Relaxed structures from a DFT study of N at the (11-21)[1-100] symmetric tilt grain boundary in hcp Ru

They can include metastable forms and reference structures, such as a clean host or a free molecule. Learned potentials proposed many of the starting structures, and made any amorphous part.

A slab (NRu160, net moment 0.9 μB), relaxed in r2SCAN with the first 28 atoms held:
161
Lattice="9.3673 0 0 -4.6836 8.9433 0 0 0 37.85" pbc="T T F"
Ru 1.324 0.808 16.659
Ru 6.008 0.808 16.659
Ru -1.018 5.279 16.659
Ru 3.666 5.279 16.659
Ru -0.171 2.824 17.26
Ru 4.512 2.824 17.26
Ru -2.513 7.295 17.26
Ru 2.17 7.295 17.26
Ru 3.639 0.375 17.881
Ru 8.323 0.375 17.881
Ru 1.298 4.847 17.881
Ru 5.981 4.847 17.881
Ru 2.342 2.521 18.608
Ru 7.025 2.521 18.608
Ru 0 6.993 18.608
Ru 4.683 6.993 18.608
Ru 1.017 0.392 19.326
Ru 5.701 0.392 19.326
Ru -1.324 4.863 19.326
Ru 3.359 4.863 19.326
Ru 0.151 2.844 19.934
Ru 4.834 2.844 19.934
Ru -2.191 7.316 19.934
Ru 2.492 7.316 19.934
Ru 3.34 0.829 20.549
Ru 8.024 0.829 20.549
Ru 0.998 5.301 20.549
Ru 5.682 5.301 20.549
N 5.083 7.455 5.876
Ru 6.083 4.032 6.486
Ru 1.384 4.06 6.488
Ru -0.921 8.525 6.476
Ru 3.695 8.589 6.52
Ru 6.798 1.652 7.039
Ru 4.483 6.03 6.998
Ru 2.161 1.655 7.058
Ru -0.193 6.092 7.057
Ru -3.294 8.115 7.497
Ru -0.954 3.661 7.616
Ru 3.727 3.655 7.616
Ru 1.391 8.152 7.616
Ru 4.507 1.208 8.244
Ru 2.166 5.692 8.233
Ru -0.167 1.227 8.268
Ru -2.499 5.66 8.251
Ru 1.362 3.262 8.928
Ru 6.032 3.251 8.924
Ru -1.014 7.735 8.912
Ru 3.691 7.722 8.925
Ru 2.141 0.836 9.548
Ru 6.832 0.816 9.549
Ru -0.206 5.287 9.542
Ru 4.488 5.295 9.542
Ru -0.977 2.843 10.21
Ru 3.71 2.84 10.201
Ru -3.323 7.312 10.17
Ru 1.367 7.311 10.193
Ru -0.196 0.408 10.841
Ru 4.486 0.401 10.839
Ru -2.538 4.88 10.841
Ru 2.148 4.883 10.84
Ru 1.362 2.437 11.503
Ru 6.047 2.433 11.502
Ru -0.977 6.911 11.497
Ru 3.704 6.91 11.497
Ru -0.194 4.469 12.133
Ru 4.491 4.467 12.136
Ru -2.537 8.937 12.124
Ru 2.148 8.941 12.13
Ru -0.979 2.032 12.768
Ru 3.702 2.028 12.767
Ru -3.325 6.504 12.763
Ru 1.361 6.503 12.765
Ru 2.147 4.063 13.415
Ru 6.831 4.064 13.412
Ru -0.196 8.533 13.413
Ru 4.487 8.534 13.413
Ru 1.365 1.618 14.065
Ru 6.048 1.619 14.066
Ru -0.978 6.093 14.065
Ru 3.706 6.093 14.065
Ru -0.199 3.651 14.716
Ru 4.484 3.651 14.711
Ru -2.542 8.122 14.714
Ru 2.142 8.122 14.715
Ru 3.701 1.198 15.354
Ru 8.384 1.198 15.356
Ru 1.359 5.67 15.354
Ru 6.043 5.671 15.352
Ru 2.177 3.227 15.995
Ru 6.861 3.227 15.996
Ru -0.164 7.698 15.996
Ru 4.519 7.697 15.994
Ru 2.49 3.248 21.213
Ru 7.174 3.248 21.213
Ru 0.148 7.719 21.213
Ru 4.832 7.72 21.212
Ru 5.645 1.221 21.85
Ru -1.38 5.693 21.85
Ru 3.303 5.693 21.85
Ru 0.961 1.221 21.85
Ru 0.177 3.672 22.487
Ru 4.861 3.672 22.487
Ru -2.165 8.143 22.487
Ru 2.519 8.143 22.487
Ru 3.298 1.64 23.141
Ru 7.982 1.64 23.141
Ru 0.957 6.111 23.141
Ru 5.64 6.111 23.141
Ru 2.517 4.081 23.789
Ru 7.201 4.081 23.789
Ru 0.176 8.552 23.789
Ru 4.859 8.552 23.789
Ru 0.957 2.053 24.435
Ru 5.641 2.053 24.435
Ru -1.385 6.524 24.435
Ru 3.299 6.524 24.435
Ru 2.515 0.02 25.076
Ru 7.198 0.02 25.076
Ru 0.173 4.492 25.076
Ru 4.857 4.492 25.076
Ru 3.3 2.455 25.716
Ru 7.984 2.455 25.716
Ru 0.958 6.927 25.716
Ru 5.642 6.927 25.716
Ru 0.177 0.423 26.352
Ru 4.86 0.423 26.352
Ru -2.165 4.895 26.352
Ru 2.518 4.895 26.352
Ru 0.956 2.869 27.009
Ru 5.64 2.869 27.009
Ru -1.386 7.34 27.009
Ru 3.298 7.34 27.009
Ru 2.52 0.83 27.65
Ru 7.203 0.83 27.65
Ru 0.178 5.302 27.65
Ru 4.861 5.302 27.65
Ru -1.39 3.28 28.303
Ru 3.294 3.28 28.304
Ru -3.732 7.751 28.304
Ru 0.952 7.751 28.304
Ru 0.162 1.25 28.927
Ru 4.846 1.25 28.927
Ru -2.179 5.722 28.927
Ru 2.504 5.722 28.927
Ru 0.976 3.681 29.626
Ru 5.659 3.681 29.626
Ru -1.366 8.153 29.626
Ru 3.317 8.153 29.626
Ru 2.542 1.669 30.234
Ru 7.225 1.669 30.234
Ru 0.2 6.141 30.234
Ru 4.883 6.141 30.234
Ru -1.374 4.093 30.792
Ru 3.309 4.093 30.792
Ru -3.716 8.564 30.792
Ru 0.967 8.564 30.792
Ru 0.183 2.038 31.359
Ru 4.867 2.038 31.359
Ru -2.158 6.51 31.359
Ru 2.525 6.51 31.359
